Relaxed structures from a DFT study of SiMe4 adsorbed on bare Cu2O(111)

They can include metastable forms and reference structures, such as a clean host or a free molecule. Learned potentials proposed many of the starting structures, and made any amorphous part.

A slab (C4Cu64H12O32Si), relaxed in r2SCAN+rVV10 with the first 48 atoms held:
113
Lattice="11.9648 0 0 -5.9824 10.3618 0 0 0 30" pbc="T T F"
O 3.5 1.739 5
O 9.482 1.739 5
O 0.509 6.92 5
O 6.491 6.92 5
Cu -1.04 2.603 5.627
Cu 4.942 2.603 5.627
Cu -4.031 7.784 5.627
Cu 1.951 7.784 5.627
Cu 3.378 0.077 5.687
Cu 9.361 0.077 5.687
Cu 2.124 2.662 5.716
Cu 8.107 2.662 5.716
Cu 0.387 5.258 5.687
Cu 6.369 5.258 5.687
Cu -0.867 7.843 5.716
Cu 5.116 7.843 5.716
O 0.505 3.472 6.111
O 6.487 3.472 6.111
O -2.486 8.653 6.111
O 3.496 8.653 6.111
Cu -2.011 4.684 6.224
Cu 3.971 4.684 6.224
Cu -5.002 9.865 6.224
Cu 0.98 9.865 6.224
O -0.15 0.395 7.472
O 5.833 0.395 7.472
O -3.141 5.576 7.472
O 2.841 5.576 7.472
Cu 0.05 3.676 7.914
Cu 6.032 3.676 7.914
Cu -2.941 8.857 7.914
Cu 3.041 8.857 7.914
Cu 1.334 1.229 8.211
Cu 4.325 1.218 8.158
Cu 7.316 1.229 8.211
Cu 10.307 1.218 8.158
Cu -1.658 6.41 8.211
Cu 1.334 6.399 8.158
Cu 4.325 6.41 8.211
Cu 7.316 6.399 8.158
Cu 2.772 3.872 8.253
Cu 8.754 3.872 8.253
Cu -0.219 9.053 8.253
Cu 5.763 9.053 8.253
O 2.842 2.11 8.836
O 8.824 2.11 8.836
O -0.149 7.291 8.836
O 5.833 7.291 8.836
O 5.802 3.918 9.74
O 2.673 8.868 9.733
O -3.206 9.088 9.742
O -0.225 3.738 9.751
Cu -1.692 4.738 10.291
Cu -4.791 9.86 10.324
Cu 1.255 9.913 10.31
Cu -0.286 2.002 10.4
Cu 5.82 2.202 10.439
Cu 7.298 4.808 10.38
Cu 2.716 7.156 10.445
Cu -3.153 7.378 10.447
Cu 4.167 9.705 10.432
Cu -1.703 9.972 10.374
Cu 1.274 4.557 10.477
Cu 4.276 4.688 10.458
Cu 8.767 1.841 10.664
Cu 2.937 2.104 10.667
Cu -0.22 7.012 10.659
Cu 5.899 7.322 10.667
O 5.78 0.467 11.047
O -3.151 5.641 11.049
O 11.61 0.271 11.055
O 2.74 5.449 11.171
O 8.702 1.492 12.495
O 3.065 2.092 12.509
Cu 9.096 4.4 12.45
O -0.338 6.639 12.481
O 5.987 7.376 12.508
Cu 0.029 9.611 12.473
Cu 0.677 0.264 12.642
Cu 4.62 3.064 12.759
Cu 6.022 5.546 12.792
Cu 4.247 7.896 12.83
Cu 3.075 0.295 12.946
Cu 1.34 2.625 12.888
Cu 7.39 2.734 12.863
Cu -0.391 4.837 12.883
Cu 1.186 7.565 12.949
Cu -1.639 7.884 12.887
Cu -4.426 8.3 12.893
Cu 2.552 10.055 12.885
Cu 10.257 2.367 12.98
Cu 3.332 5.403 12.963
O 6.107 3.856 13.432
O -0.223 3.181 13.597
O 2.663 8.381 13.56
O -2.894 8.972 13.579
H 2.24 4.813 14.429
H 4.057 5.157 14.729
C 3.017 5.215 15.12
H 2.941 1.922 15.278
H 2.773 6.246 15.38
H 4.598 2.449 15.603
C 3.596 2.364 16.035
H 0.554 3.547 16.298
Si 2.957 4.024 16.599
H 3.649 1.661 16.87
C 1.172 3.907 17.126
H 0.781 4.878 17.438
H 5.079 4.816 17.601
C 4.045 4.727 17.942
H 1.05 3.215 17.962
H 3.708 5.718 18.254
H 4.042 4.082 18.824

A slab (C4Cu64H12O32Si), relaxed in r2SCAN+rVV10 with the first 48 atoms held:
113
Lattice="11.9648 0 0 -5.9824 10.3618 0 0 0 30" pbc="T T F"
O 3.5 1.739 5
O 9.482 1.739 5
O 0.509 6.92 5
O 6.491 6.92 5
Cu -1.04 2.603 5.627
Cu 4.942 2.603 5.627
Cu -4.031 7.784 5.627
Cu 1.951 7.784 5.627
Cu 3.378 0.077 5.687
Cu 9.361 0.077 5.687
Cu 2.124 2.662 5.716
Cu 8.107 2.662 5.716
Cu 0.387 5.258 5.687
Cu 6.369 5.258 5.687
Cu -0.867 7.843 5.716
Cu 5.116 7.843 5.716
O 0.505 3.472 6.111
O 6.487 3.472 6.111
O -2.486 8.653 6.111
O 3.496 8.653 6.111
Cu -2.011 4.684 6.224
Cu 3.971 4.684 6.224
Cu -5.002 9.865 6.224
Cu 0.98 9.865 6.224
O -0.15 0.395 7.472
O 5.833 0.395 7.472
O -3.141 5.576 7.472
O 2.841 5.576 7.472
Cu 0.05 3.676 7.914
Cu 6.032 3.676 7.914
Cu -2.941 8.857 7.914
Cu 3.041 8.857 7.914
Cu 1.334 1.229 8.211
Cu 4.325 1.218 8.158
Cu 7.316 1.229 8.211
Cu 10.307 1.218 8.158
Cu -1.658 6.41 8.211
Cu 1.334 6.399 8.158
Cu 4.325 6.41 8.211
Cu 7.316 6.399 8.158
Cu 2.772 3.872 8.253
Cu 8.754 3.872 8.253
Cu -0.219 9.053 8.253
Cu 5.763 9.053 8.253
O 2.842 2.11 8.836
O 8.824 2.11 8.836
O -0.149 7.291 8.836
O 5.833 7.291 8.836
O 5.713 3.902 9.735
O -3.253 8.927 9.745
O 2.684 9.091 9.723
O -0.179 3.688 9.753
Cu 1.27 4.715 10.3
Cu 7.306 4.676 10.305
Cu -1.764 9.911 10.276
Cu -0.189 1.969 10.447
Cu 5.692 2.195 10.446
Cu -1.657 4.54 10.449
Cu 4.227 4.797 10.38
Cu -3.165 7.192 10.392
Cu 2.699 7.38 10.433
Cu 4.218 9.854 10.438
Cu 1.209 9.995 10.386
Cu -4.74 9.751 10.478
Cu 2.803 1.839 10.659
Cu 8.649 2.135 10.661
Cu -0.199 7.021 10.664
Cu 5.63 7.274 10.663
O 5.673 0.459 11.049
O 2.72 5.645 11.041
O -3.122 5.463 11.052
O 11.729 0.26 11.163
Cu -0.587 9.569 12.438
O 2.86 1.46 12.48
O 8.486 2.194 12.498
Cu 2.494 4.43 12.47
O -0.186 6.662 12.495
O 5.424 7.271 12.504
Cu 7.803 5.437 12.631
Cu 8.479 0.368 12.808
Cu 10.224 2.72 12.821
Cu 3.878 8.248 12.772
Cu 1.33 2.383 12.934
Cu 4.157 2.705 12.899
Cu 6.936 3.115 12.893
Cu -0.03 4.865 12.89
Cu 7.154 7.801 12.877
Cu 1.12 7.912 12.867
Cu -3.069 10.01 12.85
Cu 11.15 0.223 12.963
Cu 5.413 5.478 12.952
Cu -1.745 7.537 12.962
O 2.394 9.042 13.442
O -0.152 3.188 13.558
O 5.411 3.795 13.589
O -3.236 8.352 13.563
H 6.057 9.77 14.37
H 11.213 1.017 14.843
C 5.458 10.336 15.128
H 2.667 0.759 15.27
H 4.546 9.788 15.366
H 1.737 2.168 15.802
H -4.13 8.32 16.01
C 2.097 1.181 16.105
Si 0.69 0.053 16.589
H 2.795 1.319 16.935
C -4.675 8.682 16.888
H 6.469 7.989 17.09
H -3.993 8.645 17.741
H -0.616 1.737 17.857
C -0.233 0.735 18.061
H 10.885 0.1 18.329
H 0.421 0.801 18.934

A slab (C4Cu64H12O32Si), relaxed in r2SCAN+rVV10 with the first 48 atoms held:
113
Lattice="11.9648 0 0 -5.9824 10.3618 0 0 0 30" pbc="T T F"
O 3.5 1.739 5
O 9.482 1.739 5
O 0.509 6.92 5
O 6.491 6.92 5
Cu -1.04 2.603 5.627
Cu 4.942 2.603 5.627
Cu -4.031 7.784 5.627
Cu 1.951 7.784 5.627
Cu 3.378 0.077 5.687
Cu 9.361 0.077 5.687
Cu 2.124 2.662 5.716
Cu 8.107 2.662 5.716
Cu 0.387 5.258 5.687
Cu 6.369 5.258 5.687
Cu -0.867 7.843 5.716
Cu 5.116 7.843 5.716
O 0.505 3.472 6.111
O 6.487 3.472 6.111
O -2.486 8.653 6.111
O 3.496 8.653 6.111
Cu -2.011 4.684 6.224
Cu 3.971 4.684 6.224
Cu -5.002 9.865 6.224
Cu 0.98 9.865 6.224
O -0.15 0.395 7.472
O 5.833 0.395 7.472
O -3.141 5.576 7.472
O 2.841 5.576 7.472
Cu 0.05 3.676 7.914
Cu 6.032 3.676 7.914
Cu -2.941 8.857 7.914
Cu 3.041 8.857 7.914
Cu 1.334 1.229 8.211
Cu 4.325 1.218 8.158
Cu 7.316 1.229 8.211
Cu 10.307 1.218 8.158
Cu -1.658 6.41 8.211
Cu 1.334 6.399 8.158
Cu 4.325 6.41 8.211
Cu 7.316 6.399 8.158
Cu 2.772 3.872 8.253
Cu 8.754 3.872 8.253
Cu -0.219 9.053 8.253
Cu 5.763 9.053 8.253
O 2.842 2.11 8.836
O 8.824 2.11 8.836
O -0.149 7.291 8.836
O 5.833 7.291 8.836
O 5.712 3.902 9.735
O -3.254 8.927 9.745
O 2.683 9.091 9.723
O -0.179 3.688 9.753
Cu 1.27 4.715 10.3
Cu 7.306 4.675 10.305
Cu -1.765 9.911 10.276
Cu -0.189 1.969 10.447
Cu 5.691 2.194 10.447
Cu -1.657 4.54 10.449
Cu 4.227 4.797 10.38
Cu -3.166 7.192 10.392
Cu 2.698 7.38 10.433
Cu 4.218 9.854 10.438
Cu 1.209 9.995 10.386
Cu -4.74 9.751 10.478
Cu 2.803 1.84 10.659
Cu 8.649 2.135 10.661
Cu -0.201 7.021 10.664
Cu 5.63 7.274 10.663
O 5.672 0.458 11.049
O 2.72 5.645 11.041
O -3.123 5.463 11.052
O 11.729 0.26 11.163
Cu -0.591 9.571 12.44
O 2.86 1.461 12.48
O 8.486 2.195 12.498
Cu 2.493 4.431 12.472
O -0.19 6.664 12.496
O 5.422 7.273 12.504
Cu 7.801 5.44 12.63
Cu 8.478 0.369 12.807
Cu 10.224 2.721 12.821
Cu 3.875 8.249 12.772
Cu 1.33 2.384 12.936
Cu 4.156 2.706 12.9
Cu 6.936 3.116 12.892
Cu -0.031 4.866 12.89
Cu 7.151 7.803 12.878
Cu 1.117 7.914 12.867
Cu -3.071 10.011 12.851
Cu 11.151 0.223 12.963
Cu 5.411 5.479 12.952
Cu -1.748 7.539 12.962
O 2.391 9.043 13.441
O -0.152 3.189 13.558
O 5.411 3.796 13.589
O -3.239 8.354 13.565
H 6.038 9.758 14.372
H 11.225 1.021 14.844
C 5.449 10.335 15.129
H 2.676 0.684 15.279
H 4.525 9.805 15.365
H 1.776 2.116 15.803
H -4.184 8.27 16.017
C 2.112 1.121 16.111
Si 0.68 0.026 16.592
H 2.809 1.247 16.944
C -4.725 8.641 16.893
H 6.402 7.967 17.088
H -4.049 8.588 17.749
H -0.59 1.74 17.858
C -0.231 0.729 18.063
H 10.872 0.114 18.329
H 0.423 0.78 18.937

A slab (C4Cu64H12O32Si), relaxed in r2SCAN+rVV10 with the first 48 atoms held:
113
Lattice="11.9648 0 0 -5.9824 10.3618 0 0 0 30" pbc="T T F"
O 3.5 1.739 5
O 9.482 1.739 5
O 0.509 6.92 5
O 6.491 6.92 5
Cu -1.04 2.603 5.627
Cu 4.942 2.603 5.627
Cu -4.031 7.784 5.627
Cu 1.951 7.784 5.627
Cu 3.378 0.077 5.687
Cu 9.361 0.077 5.687
Cu 2.124 2.662 5.716
Cu 8.107 2.662 5.716
Cu 0.387 5.258 5.687
Cu 6.369 5.258 5.687
Cu -0.867 7.843 5.716
Cu 5.116 7.843 5.716
O 0.505 3.472 6.111
O 6.487 3.472 6.111
O -2.486 8.653 6.111
O 3.496 8.653 6.111
Cu -2.011 4.684 6.224
Cu 3.971 4.684 6.224
Cu -5.002 9.865 6.224
Cu 0.98 9.865 6.224
O -0.15 0.395 7.472
O 5.833 0.395 7.472
O -3.141 5.576 7.472
O 2.841 5.576 7.472
Cu 0.05 3.676 7.914
Cu 6.032 3.676 7.914
Cu -2.941 8.857 7.914
Cu 3.041 8.857 7.914
Cu 1.334 1.229 8.211
Cu 4.325 1.218 8.158
Cu 7.316 1.229 8.211
Cu 10.307 1.218 8.158
Cu -1.658 6.41 8.211
Cu 1.334 6.399 8.158
Cu 4.325 6.41 8.211
Cu 7.316 6.399 8.158
Cu 2.772 3.872 8.253
Cu 8.754 3.872 8.253
Cu -0.219 9.053 8.253
Cu 5.763 9.053 8.253
O 2.842 2.11 8.836
O 8.824 2.11 8.836
O -0.149 7.291 8.836
O 5.833 7.291 8.836
O 5.712 3.903 9.735
O -3.254 8.93 9.745
O 2.683 9.093 9.723
O -0.179 3.687 9.753
Cu 1.267 4.716 10.301
Cu 7.306 4.676 10.304
Cu -1.765 9.911 10.278
Cu 5.689 2.195 10.446
Cu -1.655 4.543 10.448
Cu 4.225 4.797 10.381
Cu -3.166 7.195 10.393
Cu 2.697 7.381 10.431
Cu 4.218 9.854 10.44
Cu 1.208 9.995 10.387
Cu -0.189 1.968 10.45
Cu -4.741 9.752 10.48
Cu 2.797 1.839 10.661
Cu 8.654 2.139 10.661
Cu -0.205 7.027 10.665
Cu 5.632 7.272 10.66
O 5.671 0.46 11.049
O -3.122 5.465 11.05
O 2.719 5.646 11.04
O 11.728 0.26 11.168
O 2.852 1.463 12.485
O 8.49 2.198 12.498
Cu 2.492 4.436 12.474
O -0.198 6.68 12.497
O 5.424 7.267 12.497
Cu -0.598 9.585 12.451
Cu 7.801 5.442 12.628
Cu 8.46 0.37 12.794
Cu 10.229 2.716 12.834
Cu 3.876 8.244 12.757
Cu 1.327 2.391 12.944
Cu 4.154 2.706 12.898
Cu 6.939 3.117 12.891
Cu -0.035 4.881 12.884
Cu 5.411 5.473 12.946
Cu 7.15 7.807 12.877
Cu 1.112 7.924 12.871
Cu -3.078 10.021 12.876
Cu 11.139 0.222 12.962
Cu -1.757 7.552 12.97
O 2.398 9.044 13.44
O -0.15 3.206 13.556
O 5.412 3.791 13.588
O -3.248 8.361 13.58
H -5.701 10.016 14.404
H 4.446 10.296 14.755
C 11.474 0.025 15.12
H 5.655 7.085 15.256
H -0.272 1.061 15.383
H 3.999 7.585 15.63
C 5.015 7.515 16.033
H -3.924 8.75 16.167
Si 5.646 9.184 16.583
H 4.998 6.809 16.867
C -4.509 9.097 17.024
H -4.122 10.075 17.321
H 3.558 9.919 17.695
H -4.335 8.406 17.852
C 4.61 9.851 17.984
H 10.922 0.486 18.286
H 4.672 9.2 18.859

A slab (C4Cu64H12O32Si), relaxed in r2SCAN+rVV10 with the first 48 atoms held:
113
Lattice="11.9648 0 0 -5.9824 10.3618 0 0 0 30" pbc="T T F"
O 3.5 1.739 5
O 9.482 1.739 5
O 0.509 6.92 5
O 6.491 6.92 5
Cu -1.04 2.603 5.627
Cu 4.942 2.603 5.627
Cu -4.031 7.784 5.627
Cu 1.951 7.784 5.627
Cu 3.378 0.077 5.687
Cu 9.361 0.077 5.687
Cu 2.124 2.662 5.716
Cu 8.107 2.662 5.716
Cu 0.387 5.258 5.687
Cu 6.369 5.258 5.687
Cu -0.867 7.843 5.716
Cu 5.116 7.843 5.716
O 0.505 3.472 6.111
O 6.487 3.472 6.111
O -2.486 8.653 6.111
O 3.496 8.653 6.111
Cu -2.011 4.684 6.224
Cu 3.971 4.684 6.224
Cu -5.002 9.865 6.224
Cu 0.98 9.865 6.224
O -0.15 0.395 7.472
O 5.833 0.395 7.472
O -3.141 5.576 7.472
O 2.841 5.576 7.472
Cu 0.05 3.676 7.914
Cu 6.032 3.676 7.914
Cu -2.941 8.857 7.914
Cu 3.041 8.857 7.914
Cu 1.334 1.229 8.211
Cu 4.325 1.218 8.158
Cu 7.316 1.229 8.211
Cu 10.307 1.218 8.158
Cu -1.658 6.41 8.211
Cu 1.334 6.399 8.158
Cu 4.325 6.41 8.211
Cu 7.316 6.399 8.158
Cu 2.772 3.872 8.253
Cu 8.754 3.872 8.253
Cu -0.219 9.053 8.253
Cu 5.763 9.053 8.253
O 2.842 2.11 8.836
O 8.824 2.11 8.836
O -0.149 7.291 8.836
O 5.833 7.291 8.836
O -0.353 3.873 9.723
O 2.771 8.947 9.747
O -3.346 9.164 9.704
O 5.78 3.808 9.752
Cu 1.245 4.66 10.263
Cu 7.256 4.798 10.304
Cu -1.734 9.89 10.278
Cu 5.81 2.065 10.374
Cu 4.278 4.633 10.443
Cu -1.8 4.82 10.39
Cu 2.817 7.207 10.382
Cu -3.337 7.468 10.433
Cu 1.287 9.812 10.436
Cu -4.832 10.004 10.431
Cu -0.373 2.18 10.476
Cu 4.215 9.88 10.452
Cu 8.676 1.987 10.661
Cu 2.564 2.262 10.658
Cu 5.734 7.177 10.664
Cu -0.423 7.432 10.662
O 5.769 0.333 11.027
O 2.755 5.475 11.033
O -3.263 5.742 11.056
O 11.626 0.467 11.17
Cu 4.578 0.771 12.427
Cu 1.518 5.889 12.403
O 8.529 1.886 12.5
O 2.205 2.562 12.467
O 5.669 7.066 12.504
O -0.776 7.686 12.48
Cu 8.129 4.873 12.638
Cu 8.606 0.056 12.761
Cu 4.074 7.962 12.793
Cu 6.986 8.315 12.835
Cu 2.24 0.779 12.935
Cu 6.967 2.775 12.937
Cu 3.929 3.068 12.889
Cu 9.852 3.119 12.87
Cu 0.669 3.516 12.852
Cu 5.685 5.265 12.9
Cu 0.956 8.195 12.864
Cu -2.26 8.719 12.864
Cu -0.809 5.901 12.958
Cu 5.289 10.351 12.965
O 2.571 8.736 13.437
O -3.766 9.454 13.548
O 5.502 3.602 13.582
O -0.849 4.205 13.564
H -0.671 1.251 14.387
H 4.715 9.88 14.768
C 11.262 0.408 15.118
H 8.388 2.043 15.236
H 0.317 0.124 15.384
H 8.097 0.35 15.658
C 8.493 1.299 16.032
H -0.994 3.45 16.081
Si 10.272 1.131 16.57
H 7.862 1.624 16.863
C -0.954 2.797 16.959
H 0.093 2.711 17.263
H -1.494 3.291 17.77
H 4.028 9.329 17.752
C 4.437 10.309 18.006
H 5.478 10.171 18.304
H 9.872 0.32 18.875

A slab (C4Cu64H12O32Si), relaxed in r2SCAN+rVV10 with the first 48 atoms held:
113
Lattice="11.9648 0 0 -5.9824 10.3618 0 0 0 30" pbc="T T F"
O 3.5 1.739 5
O 9.482 1.739 5
O 0.509 6.92 5
O 6.491 6.92 5
Cu -1.04 2.603 5.627
Cu 4.942 2.603 5.627
Cu -4.031 7.784 5.627
Cu 1.951 7.784 5.627
Cu 3.378 0.077 5.687
Cu 9.361 0.077 5.687
Cu 2.124 2.662 5.716
Cu 8.107 2.662 5.716
Cu 0.387 5.258 5.687
Cu 6.369 5.258 5.687
Cu -0.867 7.843 5.716
Cu 5.116 7.843 5.716
O 0.505 3.472 6.111
O 6.487 3.472 6.111
O -2.486 8.653 6.111
O 3.496 8.653 6.111
Cu -2.011 4.684 6.224
Cu 3.971 4.684 6.224
Cu -5.002 9.865 6.224
Cu 0.98 9.865 6.224
O -0.15 0.395 7.472
O 5.833 0.395 7.472
O -3.141 5.576 7.472
O 2.841 5.576 7.472
Cu 0.05 3.676 7.914
Cu 6.032 3.676 7.914
Cu -2.941 8.857 7.914
Cu 3.041 8.857 7.914
Cu 1.334 1.229 8.211
Cu 4.325 1.218 8.158
Cu 7.316 1.229 8.211
Cu 10.307 1.218 8.158
Cu -1.658 6.41 8.211
Cu 1.334 6.399 8.158
Cu 4.325 6.41 8.211
Cu 7.316 6.399 8.158
Cu 2.772 3.872 8.253
Cu 8.754 3.872 8.253
Cu -0.219 9.053 8.253
Cu 5.763 9.053 8.253
O 2.842 2.11 8.836
O 8.824 2.11 8.836
O -0.149 7.291 8.836
O 5.833 7.291 8.836
O -0.354 3.876 9.722
O 2.771 8.948 9.747
O -3.345 9.165 9.704
O 5.78 3.809 9.752
Cu 1.246 4.661 10.262
Cu 7.256 4.799 10.305
Cu -1.733 9.892 10.277
Cu 5.811 2.066 10.374
Cu 4.278 4.635 10.444
Cu -1.802 4.823 10.389
Cu 2.817 7.209 10.381
Cu -3.34 7.469 10.434
Cu 1.288 9.813 10.438
Cu -4.832 10.005 10.43
Cu -0.373 2.182 10.473
Cu 4.215 9.88 10.45
Cu 8.677 1.986 10.664
Cu 2.567 2.267 10.655
Cu 5.729 7.176 10.663
Cu -0.425 7.436 10.662
O 5.769 0.334 11.027
O 2.755 5.477 11.033
O -3.265 5.743 11.058
O 11.626 0.468 11.166
Cu 4.576 0.773 12.424
Cu 1.511 5.901 12.393
O 8.535 1.884 12.507
O 2.208 2.57 12.461
O 5.663 7.066 12.504
O -0.786 7.697 12.479
Cu 8.129 4.875 12.64
Cu 8.609 0.056 12.776
Cu 0.667 3.525 12.832
Cu 4.081 7.979 12.805
Cu 6.988 8.309 12.82
Cu 2.236 0.784 12.925
Cu 6.975 2.773 12.944
Cu 3.933 3.07 12.889
Cu 9.853 3.123 12.875
Cu 5.684 5.265 12.898
Cu 0.949 8.203 12.859
Cu -2.269 8.727 12.868
Cu 11.276 0.006 12.966
Cu -0.814 5.912 12.954
O 2.565 8.734 13.436
O -3.78 9.459 13.548
O 5.507 3.6 13.581
O -0.846 4.214 13.558
H 11.02 1.199 14.368
H 5.989 10.021 14.839
C 11.2 0.398 15.128
H 1.561 2.718 15.25
H 4.278 10.262 15.374
H 2.294 1.198 15.785
H -1.251 3.473 16.019
C 1.634 2.016 16.087
Si -0.055 1.394 16.584
H 2.114 2.547 16.913
C -1.213 2.82 16.897
H 9.736 2.477 17.11
H -0.881 3.421 17.746
H -5.265 9.76 17.836
C 0.064 0.247 18.052
H 5.067 10.215 18.33
H 0.472 0.767 18.921

A slab (C4Cu64H12O32Si), relaxed in r2SCAN+rVV10 with the first 48 atoms held:
113
Lattice="11.9648 0 0 -5.9824 10.3618 0 0 0 30" pbc="T T F"
O 3.5 1.739 5
O 9.482 1.739 5
O 0.509 6.92 5
O 6.491 6.92 5
Cu -1.04 2.603 5.627
Cu 4.942 2.603 5.627
Cu -4.031 7.784 5.627
Cu 1.951 7.784 5.627
Cu 3.378 0.077 5.687
Cu 9.361 0.077 5.687
Cu 2.124 2.662 5.716
Cu 8.107 2.662 5.716
Cu 0.387 5.258 5.687
Cu 6.369 5.258 5.687
Cu -0.867 7.843 5.716
Cu 5.116 7.843 5.716
O 0.505 3.472 6.111
O 6.487 3.472 6.111
O -2.486 8.653 6.111
O 3.496 8.653 6.111
Cu -2.011 4.684 6.224
Cu 3.971 4.684 6.224
Cu -5.002 9.865 6.224
Cu 0.98 9.865 6.224
O -0.15 0.395 7.472
O 5.833 0.395 7.472
O -3.141 5.576 7.472
O 2.841 5.576 7.472
Cu 0.05 3.676 7.914
Cu 6.032 3.676 7.914
Cu -2.941 8.857 7.914
Cu 3.041 8.857 7.914
Cu 1.334 1.229 8.211
Cu 4.325 1.218 8.158
Cu 7.316 1.229 8.211
Cu 10.307 1.218 8.158
Cu -1.658 6.41 8.211
Cu 1.334 6.399 8.158
Cu 4.325 6.41 8.211
Cu 7.316 6.399 8.158
Cu 2.772 3.872 8.253
Cu 8.754 3.872 8.253
Cu -0.219 9.053 8.253
Cu 5.763 9.053 8.253
O 2.842 2.11 8.836
O 8.824 2.11 8.836
O -0.149 7.291 8.836
O 5.833 7.291 8.836
O -0.352 3.873 9.723
O 2.771 8.947 9.747
O -3.346 9.164 9.704
O 5.78 3.808 9.752
Cu 1.246 4.661 10.263
Cu 7.256 4.798 10.303
Cu -1.734 9.89 10.279
Cu 5.809 2.065 10.374
Cu 4.277 4.633 10.443
Cu -1.8 4.82 10.39
Cu 2.816 7.208 10.382
Cu -3.337 7.468 10.433
Cu 1.287 9.812 10.436
Cu -4.832 10.004 10.431
Cu -0.373 2.18 10.476
Cu 4.215 9.88 10.451
Cu 8.675 1.988 10.66
Cu 2.564 2.262 10.658
Cu 5.733 7.177 10.663
Cu -0.422 7.432 10.662
O 5.769 0.333 11.027
O 2.755 5.476 11.034
O -3.263 5.742 11.056
O 11.625 0.467 11.17
Cu 4.579 0.772 12.426
Cu 1.518 5.89 12.402
O 8.527 1.888 12.499
O 2.205 2.563 12.467
O 5.667 7.067 12.504
O -0.776 7.686 12.48
Cu 8.127 4.873 12.637
Cu 8.603 0.06 12.764
Cu 4.073 7.964 12.793
Cu 6.985 8.316 12.834
Cu 2.24 0.779 12.934
Cu 6.965 2.776 12.939
Cu 3.929 3.069 12.89
Cu 9.853 3.12 12.87
Cu 0.67 3.517 12.853
Cu 5.684 5.266 12.9
Cu 0.955 8.196 12.864
Cu -2.26 8.719 12.863
Cu -0.809 5.901 12.959
Cu 5.285 10.351 12.964
O 2.57 8.739 13.437
O -3.766 9.454 13.546
O 5.501 3.603 13.583
O -0.848 4.205 13.566
H -0.636 1.243 14.387
H 4.677 9.901 14.772
C 11.266 0.402 15.118
H 8.493 2.201 15.249
H 0.309 0.074 15.379
H 8.103 0.525 15.659
C 8.554 1.447 16.04
H -0.831 3.454 16.099
Si 10.321 1.172 16.575
H 7.942 1.801 16.873
C -0.809 2.791 16.97
H 0.237 2.645 17.252
H 3.948 9.384 17.747
H -1.307 3.304 17.796
C 4.418 10.336 18.005
H 5.449 10.133 18.299
H 9.879 0.375 18.878

A slab (C4Cu64H12O32Si), relaxed in r2SCAN+rVV10 with the first 48 atoms held:
113
Lattice="11.9648 0 0 -5.9824 10.3618 0 0 0 30" pbc="T T F"
O 3.5 1.739 5
O 9.482 1.739 5
O 0.509 6.92 5
O 6.491 6.92 5
Cu -1.04 2.603 5.627
Cu 4.942 2.603 5.627
Cu -4.031 7.784 5.627
Cu 1.951 7.784 5.627
Cu 3.378 0.077 5.687
Cu 9.361 0.077 5.687
Cu 2.124 2.662 5.716
Cu 8.107 2.662 5.716
Cu 0.387 5.258 5.687
Cu 6.369 5.258 5.687
Cu -0.867 7.843 5.716
Cu 5.116 7.843 5.716
O 0.505 3.472 6.111
O 6.487 3.472 6.111
O -2.486 8.653 6.111
O 3.496 8.653 6.111
Cu -2.011 4.684 6.224
Cu 3.971 4.684 6.224
Cu -5.002 9.865 6.224
Cu 0.98 9.865 6.224
O -0.15 0.395 7.472
O 5.833 0.395 7.472
O -3.141 5.576 7.472
O 2.841 5.576 7.472
Cu 0.05 3.676 7.914
Cu 6.032 3.676 7.914
Cu -2.941 8.857 7.914
Cu 3.041 8.857 7.914
Cu 1.334 1.229 8.211
Cu 4.325 1.218 8.158
Cu 7.316 1.229 8.211
Cu 10.307 1.218 8.158
Cu -1.658 6.41 8.211
Cu 1.334 6.399 8.158
Cu 4.325 6.41 8.211
Cu 7.316 6.399 8.158
Cu 2.772 3.872 8.253
Cu 8.754 3.872 8.253
Cu -0.219 9.053 8.253
Cu 5.763 9.053 8.253
O 2.842 2.11 8.836
O 8.824 2.11 8.836
O -0.149 7.291 8.836
O 5.833 7.291 8.836
O -0.279 3.747 9.739
O 5.834 3.991 9.734
O 2.705 8.966 9.741
O -3.133 9.06 9.753
Cu 4.231 4.718 10.316
Cu -4.719 9.852 10.299
Cu 1.259 9.979 10.317
Cu -0.293 2.012 10.391
Cu 5.865 2.287 10.447
Cu 1.216 4.601 10.429
Cu 7.343 4.815 10.435
Cu 2.697 7.23 10.387
Cu 4.215 9.784 10.435
Cu -1.658 9.993 10.389
Cu -1.7 4.7 10.454
Cu -3.085 7.36 10.492
Cu 8.793 1.974 10.663
Cu 3.017 2.241 10.67
Cu -0.135 7.146 10.664
Cu 6.007 7.436 10.665
O 2.698 5.5 11.05
O 11.703 0.283 11.05
O 5.79 0.554 11.053
O -3.13 5.64 11.171
Cu 0.931 0.648 12.474
O 8.777 1.845 12.503
O 3.264 2.446 12.504
Cu 3.85 5.889 12.498
O -0.076 7.011 12.506
O 6.243 7.7 12.493
Cu 0.312 9.99 12.623
Cu 10.377 2.73 12.801
Cu 7.462 3.097 12.826
Cu -0.14 5.18 12.763
Cu 8.748 0.04 12.89
Cu 1.531 2.956 12.873
Cu 4.741 3.489 12.888
Cu 6.208 5.915 12.95
Cu 1.483 7.903 12.947
Cu -1.401 8.243 12.874
Cu 4.514 8.2 12.895
Cu -4.184 8.645 12.883
Cu 3.282 0.66 12.974
Cu -2.804 5.122 12.961
O -0.083 3.5 13.444
O 6.251 4.226 13.557
O 2.942 8.741 13.584
O -2.658 9.325 13.583
H -2.832 6.376 14.402
H -2.24 4.636 14.756
C -2.8 5.524 15.121
H 0.072 7.159 15.245
H 8.145 5.239 15.386
H 0.372 5.459 15.636
C -0.024 6.401 16.029
H -2.506 8.543 16.144
Si -1.798 6.217 16.579
H 0.613 6.713 16.861
C -2.537 7.874 17.009
H -3.581 7.779 17.319
H -1.518 4.029 17.711
H -1.991 8.352 17.825
C -1.928 5.003 17.99
H 8.998 4.854 18.295
H -1.374 5.358 18.862
